Relaxed surfaces of ScTiN2 (R-3m)

Miller indices refer to the conventional cell with roughly a = 3.1 Å, c = 15.1 Å. A slab's termination, or an adsorbate's site, needn't be the most stable one. Unless it was free, the lattice is the bulk crystal's, which may come from another functional.

A (10-14) slab (8 N, 4 Sc and 4 Ti atoms), relaxed in RPBE:
16
Lattice="3.0997 0 0 0 6.2321 0 0 0 21.5721" pbc="T T F"
Sc 1.55 1.598 7.51
N 0 3.254 7.464
N 0 6.207 7.495
Ti 1.55 4.741 7.668
N 1.55 4.757 9.623
Ti 0 0.074 9.731
N 1.55 1.545 9.669
Sc 0 3.116 9.713
Ti 1.55 1.533 11.841
N 0 0.062 11.903
N 0 3.082 11.949
Sc 1.55 4.723 11.859
Ti 0 3.098 13.904
Sc 0 0.009 14.062
N 1.55 1.632 14.077
N 1.55 4.585 14.108

A (10-14) slab with H added as an adsorbate (1 H, 16 N, 8 Sc and 8 Ti atoms), relaxed in RPBE with the first 16 atoms held:
33
Lattice="6.1995 0 0 0 6.2321 0 0 0 21.5721" pbc="T T F"
N 0 3.254 6.214
N 3.1 3.254 6.214
N 0 6.207 6.245
N 3.1 6.207 6.245
Sc 1.55 1.598 6.26
Sc 4.65 1.598 6.26
Ti 1.55 4.741 6.418
Ti 4.65 4.741 6.418
N 1.55 1.545 8.419
N 4.65 1.545 8.419
N 1.55 4.757 8.373
N 4.65 4.757 8.373
Ti 0 0.074 8.481
Ti 3.1 0.074 8.481
Sc 0 3.116 8.463
Sc 3.1 3.116 8.463
N 0.005 0.057 10.641
N 3.095 0.057 10.641
Ti 1.55 1.538 10.583
Ti 4.65 1.54 10.574
Sc 1.55 4.721 10.584
Sc 4.65 4.728 10.596
N 0.004 3.09 10.685
N 3.096 3.09 10.685
Ti 3.173 3.053 12.63
Ti 6.126 3.053 12.63
Sc 3.123 0.061 12.78
Sc 6.177 0.061 12.78
N 4.65 1.628 12.841
N 1.55 1.634 12.851
N 4.65 4.569 12.868
N 1.55 4.609 13.026
H 1.55 4.526 14.058

A (10-14) slab with H added as an adsorbate (1 H, 16 N, 8 Sc and 8 Ti atoms), relaxed in RPBE with the first 16 atoms held:
33
Lattice="6.1995 0 0 0 6.2321 0 0 0 21.5721" pbc="T T F"
N 0 3.254 6.214
N 3.1 3.254 6.214
N 0 6.207 6.245
N 3.1 6.207 6.245
Sc 1.55 1.598 6.26
Sc 4.65 1.598 6.26
Ti 1.55 4.741 6.418
Ti 4.65 4.741 6.418
N 1.55 1.545 8.419
N 4.65 1.545 8.419
N 1.55 4.757 8.373
N 4.65 4.757 8.373
Ti 0 0.074 8.481
Ti 3.1 0.074 8.481
Sc 0 3.116 8.463
Sc 3.1 3.116 8.463
Ti 1.55 1.519 10.617
Ti 4.65 1.507 10.605
Sc 1.55 4.736 10.618
Sc 4.65 4.75 10.639
N 3.101 0.068 10.68
N 6.199 0.068 10.68
N 3.109 3.081 10.684
N 6.19 3.081 10.684
Ti 0.006 3.093 12.63
Ti 3.093 3.093 12.63
N 1.55 1.685 12.689
N 4.65 1.615 12.838
N 1.55 4.497 12.765
N 4.65 4.581 12.879
Sc 0.059 6.225 13.005
Sc 3.041 6.225 13.005
H 1.55 0.033 14.511

A (10-14) slab with H added as an adsorbate (1 H, 16 N, 8 Sc and 8 Ti atoms), relaxed in RPBE with the first 16 atoms held:
33
Lattice="6.1995 0 0 0 6.2321 0 0 0 21.5721" pbc="T T F"
N 0 3.254 6.214
N 3.1 3.254 6.214
N 0 6.207 6.245
N 3.1 6.207 6.245
Sc 1.55 1.598 6.26
Sc 4.65 1.598 6.26
Ti 1.55 4.741 6.418
Ti 4.65 4.741 6.418
N 1.55 1.545 8.419
N 4.65 1.545 8.419
N 1.55 4.757 8.373
N 4.65 4.757 8.373
Ti 0 0.074 8.481
Ti 3.1 0.074 8.481
Sc 0 3.116 8.463
Sc 3.1 3.116 8.463
N 3.1 0.07 10.64
Ti 1.521 1.569 10.624
Ti 4.678 1.569 10.624
Sc 1.528 4.71 10.624
Sc 4.671 4.71 10.624
N 0 0.082 10.667
N 0 3.078 10.671
N 3.1 3.091 10.702
Ti 3.1 3.073 12.662
Sc 3.1 0.002 12.803
N 1.589 1.636 12.771
N 4.61 1.636 12.771
Sc 0 0.073 12.852
Ti 0 3.206 12.907
N 1.539 4.612 12.861
N 4.66 4.612 12.861
H 0 2.901 14.656
